Relaxed structures: R-3m KErS2(10-14) on Fm-3m GeTe(110)

3 cells of KErS2(10-14) on 4 of GeTe(110), with [20-2-1] along [1-10]; the film is strained by −0.4% and −2.2% in the plane and +0.9% along its normal. The learned potential PET-MAD placed the film on the substrate, for up to three pairs of terminations. DFT then relaxed up to 6 Å on each side of the interface, with the rest of the substrate held and the rest of the film rigid, and the same atoms of each slab alone.

The interface (21 Er, 44 Ge, 21 K, 42 S and 44 Te atoms), relaxed in r2SCAN+rVV10:
172
Lattice="8.4071 0 0 0 11.8895 0 0 0 56" pbc="T T F"
Te 0.003 2.885 6.921
Te 4.206 2.885 6.921
Te 0.003 8.83 6.921
Te 4.206 8.83 6.921
Ge 0.003 0.172 7.215
Ge 4.207 0.172 7.215
Ge 0.003 6.117 7.215
Ge 4.207 6.117 7.215
Ge 2.106 3.04 8.809
Ge 6.309 3.04 8.809
Ge 2.106 8.985 8.809
Ge 6.309 8.985 8.809
Te 2.105 5.878 9.051
Te 6.308 5.878 9.051
Te 2.105 11.822 9.051
Te 6.308 11.822 9.051
Ge 0.002 0.193 11.335
Ge 4.206 0.193 11.335
Te 0 2.919 11.252
Te 4.203 2.919 11.252
Ge 0.002 6.138 11.335
Ge 4.206 6.138 11.335
Te 0 8.864 11.252
Te 4.203 8.864 11.252
Te 2.102 0 13.287
Te 6.305 0 13.287
Ge 2.102 2.972 13.287
Ge 6.305 2.972 13.287
Te 2.102 5.945 13.287
Te 6.305 5.945 13.287
Ge 2.102 8.917 13.287
Ge 6.305 8.917 13.287
Ge 0 0 15.389
Ge 4.204 0 15.389
Te 0 2.972 15.389
Te 4.204 2.972 15.389
Ge 0 5.945 15.389
Ge 4.204 5.945 15.389
Te 0 8.917 15.389
Te 4.204 8.917 15.389
Te 2.102 0 17.491
Te 6.305 0 17.491
Ge 2.102 2.972 17.491
Ge 6.305 2.972 17.491
Te 2.102 5.945 17.491
Te 6.305 5.945 17.491
Ge 2.102 8.917 17.491
Ge 6.305 8.917 17.491
Ge 0 0 19.593
Ge 4.204 0 19.593
Te 0 2.972 19.593
Te 4.204 2.972 19.593
Ge 0 5.945 19.593
Ge 4.204 5.945 19.593
Te 0 8.917 19.593
Te 4.204 8.917 19.593
Te 2.102 0 21.695
Te 6.305 0 21.695
Ge 2.102 2.972 21.695
Ge 6.305 2.972 21.695
Te 2.102 5.945 21.695
Te 6.305 5.945 21.695
Ge 2.102 8.917 21.695
Ge 6.305 8.917 21.695
Ge 4.224 5.733 23.645
Ge 0.004 11.695 23.627
Te 4.204 2.991 23.747
Te 4.197 8.931 23.742
Te 8.376 8.945 23.745
Ge 4.2 11.668 23.655
Te 8.395 2.99 23.778
Ge 0.122 5.763 23.798
Te 2.088 5.95 25.89
Te 2.182 0.032 26.019
Te 6.249 0.011 26.024
Te 6.352 5.947 26.034
Ge 2.092 8.76 26.008
Ge 2.152 2.937 26.088
Ge 6.331 2.877 26.07
Ge 6.316 8.763 26.054
Ge 0.014 11.656 27.736
Ge 0.085 5.708 27.772
Te 0.028 2.986 27.915
Te 4.138 8.867 27.937
Te 0.01 8.968 27.886
Ge 4.215 11.59 27.932
Te 4.197 3.008 28.035
Ge 4.533 5.738 28.231
S 5.856 5.79 30.31
K 8.405 7.753 31.009
S 6.02 9.779 31.046
S 6.032 1.838 31.089
K 8.402 3.841 31.123
K 0 11.759 31.051
Er 4.2 3.708 31.2
Er 4.187 7.9 31.154
S 2.415 5.802 31.29
S 2.373 9.814 31.348
Er 4.297 11.76 31.321
S 2.376 1.802 31.363
S 4.246 7.773 33.827
S 4.245 3.839 33.865
Er 2.392 5.807 34.018
K 6.608 5.809 34.046
S 4.222 11.746 33.956
Er 2.375 1.839 34.063
K 6.601 1.833 34.112
Er 2.373 9.766 34.053
K 6.605 9.775 34.085
S 0.55 3.835 34.264
S 0.548 7.777 34.251
S 0.554 11.749 34.273
S 2.469 1.821 36.78
S 2.469 5.785 36.78
S 2.469 9.748 36.78
Er 0.604 3.838 36.991
K 4.806 3.84 36.991
Er 0.604 7.801 36.991
K 4.806 7.803 36.991
Er 0.604 11.764 36.991
K 4.806 11.766 36.991
S 7.144 1.896 37.203
S 7.144 5.859 37.203
S 7.144 9.822 37.203
S 0.667 3.803 39.718
S 0.667 7.766 39.718
S 0.667 11.729 39.718
K 3.004 1.858 39.929
Er 7.21 1.856 39.928
K 3.004 5.821 39.929
Er 7.21 5.819 39.928
K 3.004 9.784 39.929
Er 7.21 9.782 39.928
S 5.343 3.877 40.141
S 5.343 7.84 40.141
S 5.343 11.804 40.141
S 7.273 1.821 42.655
S 7.273 5.785 42.655
S 7.273 9.748 42.655
K 1.203 3.84 42.866
Er 5.409 3.838 42.866
K 1.203 7.803 42.866
Er 5.409 7.801 42.866
K 1.203 11.766 42.866
Er 5.409 11.764 42.866
S 3.541 1.896 43.078
S 3.541 5.859 43.078
S 3.541 9.822 43.078
S 5.44 3.853 45.649
S 5.44 7.817 45.649
S 5.44 11.78 45.649
Er 3.606 1.871 45.849
Er 3.606 5.835 45.849
Er 3.606 9.798 45.849
K 7.75 1.872 45.853
S 1.703 3.855 45.938
K 7.75 5.835 45.853
S 1.703 7.818 45.938
K 7.75 9.798 45.853
S 1.703 11.781 45.938
S 3.519 1.873 48.61
Er 1.614 3.855 48.589
S 3.519 5.837 48.61
Er 1.614 7.818 48.589
S 3.519 9.8 48.61
Er 1.614 11.781 48.589
S 8.293 1.874 48.997
K 5.901 3.855 49.013
S 8.293 5.837 48.997
K 5.901 7.819 49.013
S 8.293 9.8 48.997
K 5.901 11.782 49.013

The strained slab of R-3m KErS2(10-14) alone (21 Er, 21 K and 42 S atoms), relaxed in r2SCAN+rVV10:
84
Lattice="8.4071 0 0 0 11.8895 0 0 0 32" pbc="T T F"
S 5.995 1.83 6.995
K 0.019 3.812 6.971
S 5.995 5.794 6.994
K 0.019 7.776 6.959
S 5.995 9.757 6.994
K 0.019 11.739 6.962
S 2.417 1.83 7.396
Er 4.292 3.812 7.426
S 2.417 5.793 7.396
Er 4.292 7.775 7.426
S 2.417 9.757 7.395
Er 4.292 11.738 7.426
S 4.211 3.812 10.024
S 4.21 7.775 10.024
S 4.21 11.738 10.024
Er 2.332 1.829 10.125
K 6.599 1.832 10.117
Er 2.332 5.793 10.125
K 6.6 5.796 10.116
Er 2.332 9.756 10.125
K 6.6 9.758 10.117
S 0.524 3.813 10.321
S 0.524 7.776 10.321
S 0.523 11.739 10.321
S 2.415 1.81 12.857
S 2.415 5.773 12.857
S 2.415 9.736 12.857
Er 0.55 3.826 13.068
K 4.752 3.828 13.068
Er 0.55 7.789 13.068
K 4.752 7.791 13.068
Er 0.55 11.752 13.068
K 4.752 11.754 13.068
S 7.09 1.884 13.28
S 7.09 5.847 13.28
S 7.09 9.81 13.28
S 0.613 3.791 15.794
S 0.613 7.754 15.794
S 0.613 11.717 15.794
K 2.95 1.846 16.006
Er 7.156 1.844 16.005
K 2.95 5.809 16.006
Er 7.156 5.807 16.005
K 2.95 9.772 16.006
Er 7.156 9.771 16.005
S 5.289 3.865 16.218
S 5.289 7.828 16.218
S 5.289 11.792 16.218
S 7.219 1.81 18.732
S 7.219 5.773 18.732
S 7.219 9.736 18.732
K 1.149 3.828 18.943
Er 5.355 3.826 18.943
K 1.149 7.791 18.943
Er 5.355 7.789 18.943
K 1.149 11.754 18.943
Er 5.355 11.752 18.943
S 3.487 1.884 19.155
S 3.487 5.847 19.155
S 3.487 9.81 19.155
S 5.386 3.841 21.726
S 5.386 7.805 21.726
S 5.386 11.768 21.726
Er 3.552 1.859 21.926
K 7.696 1.86 21.929
Er 3.552 5.822 21.926
K 7.696 5.823 21.929
Er 3.552 9.786 21.926
K 7.696 9.786 21.929
S 1.649 3.843 22.015
S 1.649 7.806 22.015
S 1.649 11.769 22.015
S 3.465 1.861 24.687
Er 1.56 3.843 24.666
S 3.465 5.825 24.687
Er 1.56 7.806 24.666
S 3.465 9.788 24.687
Er 1.56 11.769 24.666
S 8.239 1.862 25.074
K 5.847 3.843 25.089
S 8.239 5.825 25.074
K 5.847 7.807 25.089
S 8.239 9.788 25.074
K 5.847 11.77 25.089
